Relaxed structures from a DFT study of an O vacancy near the interface of orthorhombic Hf0.5Zr0.5O2(100) on amorphous SiO2

They can include metastable forms and reference structures, such as a clean host or a free molecule. Learned potentials proposed many of the starting structures, and made any amorphous part.

A periodic cell (Hf50O347Si74Zr50), relaxed in HSE06:
521
Lattice="11.3553 11.343 0 -11.2586 11.343 0 0 0 25.8547" pbc="T T T"
O -1.609 7.979 0.025
O -1.555 19.328 0.032
O -0.1 10.248 0.062
O -0.042 21.589 0.071
O 2.892 6 0.16
O -6.333 7.644 0.236
O 4.966 7.65 0.24
O -4.519 12.413 0.196
O 6.801 12.407 0.187
O 2.945 17.34 0.159
O 0.359 6.782 0.321
O -4.024 8.849 0.259
O 7.279 8.85 0.258
O -1.944 13.229 0.29
O 9.371 13.231 0.286
O 0.415 18.132 0.324
O -8.837 10.913 0.396
O 2.457 10.921 0.38
O -6.347 15.484 0.42
O 4.96 15.481 0.409
Zr -2.182 4.122 0.966
Hf 1.105 4.976 0.964
Hf -7.727 9.271 1.036
Zr -8.843 13.173 0.988
Zr 2.461 13.173 0.964
Zr -2.136 15.472 0.957
Hf 1.156 16.321 0.965
Hf 3.566 9.294 1.06
Zr -0.01 8.588 1.216
Zr 0.045 19.933 1.229
Zr 4.654 5.847 1.307
Zr -4.48 10.686 1.301
Zr 6.838 10.688 1.293
Zr 4.703 17.179 1.311
Hf -3.075 7.397 1.409
Hf -0.798 11.943 1.444
Hf 10.509 11.944 1.447
Hf -5.339 14.132 1.382
Hf 5.967 14.127 1.369
Hf -3.026 18.744 1.409
O 8.795 10.749 1.76
O -2.518 10.755 1.766
O 4.291 12.967 1.791
O -0.387 3.717 1.858
O -4.71 6.209 1.879
O 1.866 8.465 1.889
O -7.025 13.002 1.857
O -0.343 15.063 1.852
O -4.662 17.555 1.879
O 1.925 19.825 1.896
O -6.006 10.093 2.402
O 5.315 10.094 2.408
O -3.565 14.675 2.436
O 2.065 14.749 2.45
O 7.736 14.673 2.438
O 0.919 1.099 2.466
O 2.02 3.408 2.455
O 0.976 12.436 2.463
O -2.415 5.611 2.599
O -1.406 7.934 2.571
O -2.366 16.959 2.592
O -1.356 19.28 2.576
O 3.198 5.585 2.654
O -7.148 7.915 2.66
O 4.158 7.917 2.663
O -0.279 10.232 2.699
O 3.239 16.932 2.653
O -0.223 21.581 2.709
O -4.787 12.37 2.762
O 6.523 12.369 2.754
O 0.707 6.167 2.934
O 0.753 17.518 2.936
O -3.825 8.711 2.955
O 7.486 8.707 2.959
O 3.014 10.756 3.035
O -5.954 15.404 3.013
O 5.339 15.407 2.999
O -1.515 1.638 3.109
O -8.277 10.827 3.087
O -1.465 12.98 3.107
Zr 0.275 2.845 3.627
Zr 2.423 7.333 3.62
Zr 4.639 11.859 3.621
Zr 0.304 14.196 3.622
Zr 2.472 18.682 3.624
Zr -4.246 5.124 3.66
Zr -2.042 9.701 3.73
Zr 9.273 9.703 3.736
Zr -6.671 11.906 3.672
Zr -4.193 16.469 3.66
Hf 3.446 4.085 4.016
Hf -0.995 6.302 4.026
Hf -5.66 8.608 3.962
Hf 5.653 8.6 3.966
Hf -10.041 10.915 4.004
Hf 1.257 10.887 3.988
Hf -3.305 13.161 4.02
Hf 8 13.162 4.027
Hf 3.477 15.43 4.02
Hf -0.952 17.648 4.026
O -0.927 4.252 4.538
O -5.464 6.549 4.477
O 5.841 6.548 4.478
O 1.262 8.803 4.507
O -3.197 11.116 4.54
O 8.111 11.113 4.538
O 3.565 13.345 4.47
O -0.907 15.595 4.528
O 1.322 20.159 4.514
O -6.235 10.351 5.035
O 5.072 10.353 5.03
O 0.562 12.632 5.031
O 0.492 1.294 5.051
O 2.754 5.828 5.118
O -1.73 8.098 5.058
O -3.959 14.904 5.056
O 7.353 14.911 5.06
O 2.81 17.167 5.118
O -1.682 19.441 5.061
O 1.751 3.529 5.235
O -2.821 5.826 5.226
O 1.735 14.901 5.234
O -2.78 17.171 5.226
O -7.35 8.086 5.265
O 3.955 8.09 5.265
O -0.586 10.382 5.276
O -5.09 12.636 5.329
O 6.249 12.645 5.347
O -0.54 21.725 5.285
O 0.197 6.542 5.718
O -4.328 8.835 5.664
O 6.976 8.834 5.666
O -8.819 11.105 5.738
O 2.484 11.104 5.714
O -6.573 15.622 5.703
O 4.745 15.619 5.709
O 0.248 17.889 5.713
O -2.084 13.377 5.755
O 9.22 13.38 5.76
Zr -2.192 4.086 6.305
Zr 4.574 6.359 6.282
Zr 0.08 8.635 6.272
Zr -4.45 10.891 6.288
Zr 6.857 10.896 6.29
Zr -8.95 13.137 6.309
Zr 2.359 13.151 6.287
Zr -2.152 15.428 6.305
Zr 4.628 17.694 6.283
Zr 0.129 19.982 6.274
Hf -3.181 7.434 6.591
Hf -7.652 9.684 6.617
Hf 3.653 9.691 6.614
Hf -0.893 11.983 6.612
Hf 10.407 11.983 6.621
Hf -5.417 14.229 6.645
Hf -3.137 18.778 6.594
Hf 1.373 5.137 6.656
Hf 5.909 14.233 6.666
Hf 1.415 16.487 6.659
O -4.877 6.254 7.112
O 1.925 8.585 7.136
O -4.835 17.596 7.111
O 1.974 19.923 7.14
O -0.353 3.992 7.171
O -2.63 10.854 7.182
O 8.673 10.854 7.188
O -7.126 13.099 7.17
O 4.182 13.11 7.193
O -0.314 15.345 7.173
O 0.811 1.137 7.61
O -1.412 7.97 7.64
O 0.874 12.49 7.592
O -1.365 19.309 7.641
O 3.147 5.675 7.686
O -5.9 10.248 7.655
O 5.407 10.251 7.653
O -3.64 14.791 7.712
O 7.674 14.795 7.72
O 3.195 17.019 7.688
O -2.529 5.703 7.843
O -0.273 10.231 7.827
O -2.488 17.044 7.843
O -0.227 21.567 7.833
O -7.034 7.994 7.869
O 4.27 7.997 7.867
O 2.035 14.753 7.939
O 1.984 3.412 7.95
O -4.741 12.517 7.976
O 6.567 12.522 7.987
O 0.763 6.287 8.332
O -3.784 8.587 8.318
O 7.521 8.586 8.319
O 0.809 17.631 8.337
O -1.539 1.783 8.422
O -8.235 10.844 8.374
O 3.072 10.843 8.368
O -1.485 13.123 8.416
O -6.02 15.315 8.41
O 5.295 15.326 8.417
Zr -4.363 5.235 8.912
Zr 2.501 7.446 8.878
Zr 9.223 9.749 8.888
Zr -2.082 9.752 8.884
Zr 0.228 14.241 8.948
Zr -4.322 16.573 8.907
Zr 2.551 18.789 8.881
Zr 0.178 2.895 8.955
Zr -6.512 11.993 8.962
Zr 4.792 11.998 8.963
Hf -10.086 10.837 9.15
Hf 1.223 10.837 9.145
Hf -1.091 6.435 9.179
Hf -1.047 17.776 9.178
Hf -5.598 8.72 9.288
Hf 5.706 8.721 9.287
Hf -3.328 13.286 9.345
Hf 3.476 15.395 9.35
Hf 3.426 4.052 9.352
Hf 7.981 13.287 9.355
O -5.596 6.629 9.684
O 5.706 6.627 9.681
O 1.218 8.785 9.653
O 1.268 20.128 9.657
O -0.983 4.375 9.828
O -0.937 15.716 9.825
O -2.999 11.297 9.972
O 8.309 11.298 9.976
O -7.718 13.326 9.99
O 3.59 13.329 9.995
O 0.64 1.23 10.11
O 0.693 12.575 10.099
O -1.698 8.174 10.228
O -6.132 10.487 10.241
O 5.173 10.486 10.243
O -1.651 19.514 10.229
O 2.735 5.844 10.252
O 2.786 17.186 10.252
O -2.886 5.991 10.398
O -0.587 10.396 10.361
O -3.952 15.066 10.404
O 7.357 15.069 10.41
O -2.841 17.332 10.396
O -0.539 21.736 10.365
O -7.408 8.219 10.547
O 3.898 8.219 10.544
O 1.613 3.557 10.633
O -5.058 12.815 10.629
O 6.249 12.816 10.636
O 1.66 14.902 10.627
O -4.276 8.981 10.936
O 7.031 8.981 10.934
O 0.016 6.576 11.007
O -6.589 15.67 11.045
O 4.717 15.67 11.046
O 0.062 17.916 11.007
O -2.14 2.234 11.142
O -9.033 10.864 11.12
O 2.273 10.865 11.115
O -2.094 13.576 11.135
Zr 4.46 6.425 11.442
Zr 0.131 8.686 11.443
Zr 4.509 17.767 11.444
Zr 0.178 20.026 11.445
Zr -2.26 4.298 11.493
Zr -9.081 12.911 11.514
Zr 2.226 12.911 11.511
Zr -2.214 15.64 11.489
Zr -4.566 10.986 11.681
Zr 6.742 10.986 11.683
Hf -1.276 11.775 11.661
Hf 10.034 11.774 11.666
Hf -3.069 7.58 11.829
Hf 1.281 16.626 11.849
Hf -3.022 18.922 11.828
Hf 1.233 5.283 11.851
O -4.919 6.407 12.149
O 6.387 6.407 12.147
Hf -5.351 14.411 12.108
Hf 5.956 14.411 12.11
O 1.819 8.266 12.286
Hf -7.956 9.521 12.314
Hf 3.353 9.524 12.31
O 1.867 19.605 12.288
O -0.441 4.01 12.519
O -0.394 15.353 12.515
O 0.273 1.503 12.603
O -2.853 11.151 12.592
O 8.454 11.151 12.595
O 0.318 12.847 12.596
O 3.006 5.84 12.825
O 3.054 17.182 12.826
O -1.414 8.208 12.878
O -0.347 10.353 12.939
O -1.368 19.55 12.879
O -0.298 21.695 12.943
O -2.525 5.83 12.986
O -7.796 12.358 12.97
O 3.51 12.356 12.967
O -2.477 17.172 12.984
O -6.144 10.419 13.079
O 5.164 10.419 13.079
O -5.181 12.634 13.133
O 6.126 12.635 13.137
O -6.685 7.766 13.175
O 4.621 7.768 13.172
O -3.806 15.182 13.223
O 7.502 15.183 13.226
O 1.891 3.295 13.275
O 1.938 14.636 13.272
Si 0.28 2.887 13.414
Si 0.326 14.229 13.409
O -4.014 8.317 13.519
O 7.292 8.316 13.519
Si -5.195 7.269 13.563
Si 6.111 7.27 13.561
O -6.729 14.783 13.568
O 4.576 14.782 13.569
O 0.804 5.87 13.77
Si -6.473 11.873 13.78
Si 4.833 11.873 13.78
O 0.85 17.211 13.768
Si -0.974 9.302 14.017
Si -0.926 20.643 14.019
Si -3.491 5.184 14.14
Si -3.445 16.527 14.139
O -8.598 9.878 14.179
O 2.71 9.88 14.175
Si 2.279 6.145 14.317
Si 2.324 17.487 14.317
Si 3.165 3.529 14.382
Si 3.211 14.871 14.381
O -4.813 6.055 14.608
O -4.768 17.397 14.605
O 0.306 8.749 14.814
O 0.353 20.089 14.816
O -0.271 2.684 14.868
O -0.227 14.025 14.862
O -2.103 9.611 15.132
O 9.204 9.611 15.134
O 2.898 4.911 15.166
O 2.53 7.463 15.19
Si 1.875 8.95 15.177
O 2.942 16.251 15.166
O 2.576 18.803 15.192
Si 1.921 20.29 15.18
O -6.505 12.028 15.407
O 4.8 12.026 15.407
O -2.615 5.006 15.482
O -8.393 13.719 15.481
O 2.912 13.716 15.479
O -2.571 16.351 15.482
O -10.902 11.646 15.996
O 0.402 11.646 15.988
Si -0.249 1.776 16.202
Si -0.203 13.12 16.198
Si -7.159 13.183 16.37
Si 4.147 13.183 16.369
O -1.788 7.364 16.456
O -6.196 14.493 16.543
O 5.109 14.493 16.54
O -1.742 18.707 16.459
Si -2.09 8.952 16.627
O -1.753 12.932 16.605
O 9.555 12.933 16.605
Si -2.042 20.296 16.63
Si -1.903 5.779 16.727
O 1.786 9.565 16.694
Si -1.859 17.122 16.728
O 1.833 20.904 16.698
O -0.511 5.022 17.061
O -0.466 16.364 17.057
Si 0.549 10.502 17.15
Si 0.598 21.843 17.157
O 0.538 2.646 17.312
O 0.586 13.99 17.306
O -3.767 14.407 17.347
O 7.539 14.408 17.343
O -3.512 9.153 17.431
O 7.794 9.154 17.431
O -0.852 9.689 17.39
O -0.804 21.032 17.394
Si -5.228 14.918 17.764
Si 6.079 14.92 17.759
O -7.592 12.747 17.876
O 3.716 12.746 17.875
Si -2.556 13.511 17.875
Si 8.749 13.512 17.874
Si -0.227 3.82 18.123
O -2.69 5.574 18.105
Si -0.179 15.163 18.119
O -2.643 16.915 18.108
O -5.176 16.494 18.157
O 6.132 16.497 18.15
O -10.449 11.327 18.518
O 0.852 11.333 18.509
O -1.572 3.102 18.71
O -3.151 12.277 18.71
O 8.154 12.277 18.709
O -1.521 14.444 18.709
Si -4.224 8.914 18.897
Si 7.084 8.915 18.898
Si -3.983 5.808 19.004
Si -3.935 17.15 19.008
O -5.713 14.086 19.058
O 5.593 14.091 19.054
O -5.836 9.059 19.188
O 5.473 9.064 19.193
O 0.661 4.329 19.343
O -3.999 7.378 19.294
O 7.307 7.378 19.294
Si -7.02 13.186 19.347
Si 4.288 13.19 19.345
O 0.709 15.677 19.338
O 1.301 6.883 19.698
O 1.339 18.234 19.695
O -3.511 9.95 19.911
O 7.806 9.947 19.91
Si 0.327 10.93 19.984
Si -2.796 11.389 20.006
Si 8.511 11.391 20.004
Si 0.376 22.277 19.993
O 0.586 9.357 20.05
O -1.227 11.206 20.13
O 10.082 11.224 20.132
O -6.573 11.867 20.137
O 4.738 11.875 20.141
O 0.625 20.703 20.068
O -3.853 5.055 20.419
Si 1.167 5.423 20.384
O -8.207 8.708 20.422
O 3.101 8.706 20.427
O -7.968 13.993 20.401
O 3.335 13.999 20.393
O -3.805 16.402 20.426
Si 1.213 16.772 20.378
Si 1.565 8.22 20.575
Si -6.603 8.788 20.614
Si 4.705 8.792 20.618
Si 1.612 19.566 20.577
O 2.628 5.073 20.939
O 2.679 16.427 20.925
O -10.255 11.75 21.166
O 1.05 11.751 21.152
O -6.182 15.683 21.244
O 5.124 15.686 21.241
O -3.258 12.205 21.295
O 8.038 12.199 21.293
Si 3.564 3.884 21.45
O -6.091 7.445 21.361
O 5.218 7.449 21.365
Si 3.609 15.235 21.44
O 0.189 5.522 21.674
O -6.234 9.935 21.7
O 5.069 9.941 21.703
Si -6.571 11.501 21.718
Si 4.732 11.507 21.721
Si -4.674 15.949 21.706
Si 6.634 15.947 21.699
O 0.239 16.866 21.672
O 1.064 7.942 22.094
O 1.125 19.281 22.099
O -4.021 14.59 22.261
O 7.284 14.588 22.255
O -7.987 11.75 22.396
O 3.313 11.758 22.39
Si -4.015 12.997 22.442
Si 7.289 12.995 22.441
O -5.51 12.401 22.535
O 5.793 12.403 22.545
Si -9.559 11.968 22.591
Si 1.739 11.975 22.579
O -4.786 5.76 22.833
Si 0.461 6.624 22.838
O -4.744 17.105 22.84
Si 0.515 17.965 22.838
Si -5.816 7.011 22.899
Si 5.486 7.016 22.904
O 3.356 3.642 23.044
O 3.391 14.995 23.032
O 1.395 2.097 23.19
O 1.428 13.449 23.171
O 4.112 6.674 23.663
O -0.893 6.765 23.7
O -10.059 10.893 23.706
O 1.233 10.901 23.692
O 4.167 18.007 23.659
O -0.837 18.116 23.702
O -5.109 8.205 23.757
O 6.191 8.212 23.762
O -3.186 12.736 23.81
O 8.129 12.741 23.803
O 1.633 6.224 23.857
O 1.685 17.555 23.856
Si 2.537 14.178 24.145
Si 2.505 2.828 24.162
Si 2.848 6.941 24.671
Si 2.902 18.271 24.664
O -7.943 13.074 25.011
O 3.345 13.074 24.982
O 2.692 8.468 25.169
O 2.75 19.801 25.159
Si -1.101 6.44 25.29
Si -5.398 8.671 25.257
Si 5.898 8.676 25.263
Si -10.149 11.083 25.292
Si 1.145 11.087 25.278
Si -3.33 13.246 25.309
Si 7.986 13.247 25.303
Si -1.047 17.793 25.292
O 1.869 3.568 25.515
O -0.613 4.799 25.549
O 1.911 14.915 25.504
O -0.562 16.151 25.549
O -6.075 10.094 25.635
O 5.227 10.1 25.647
O -3.808 14.75 25.663
O 7.501 14.747 25.663
O 0.604 1.204 25.807
O -2.649 5.894 25.841
O 0.639 12.551 25.797
O -2.6 17.245 25.835
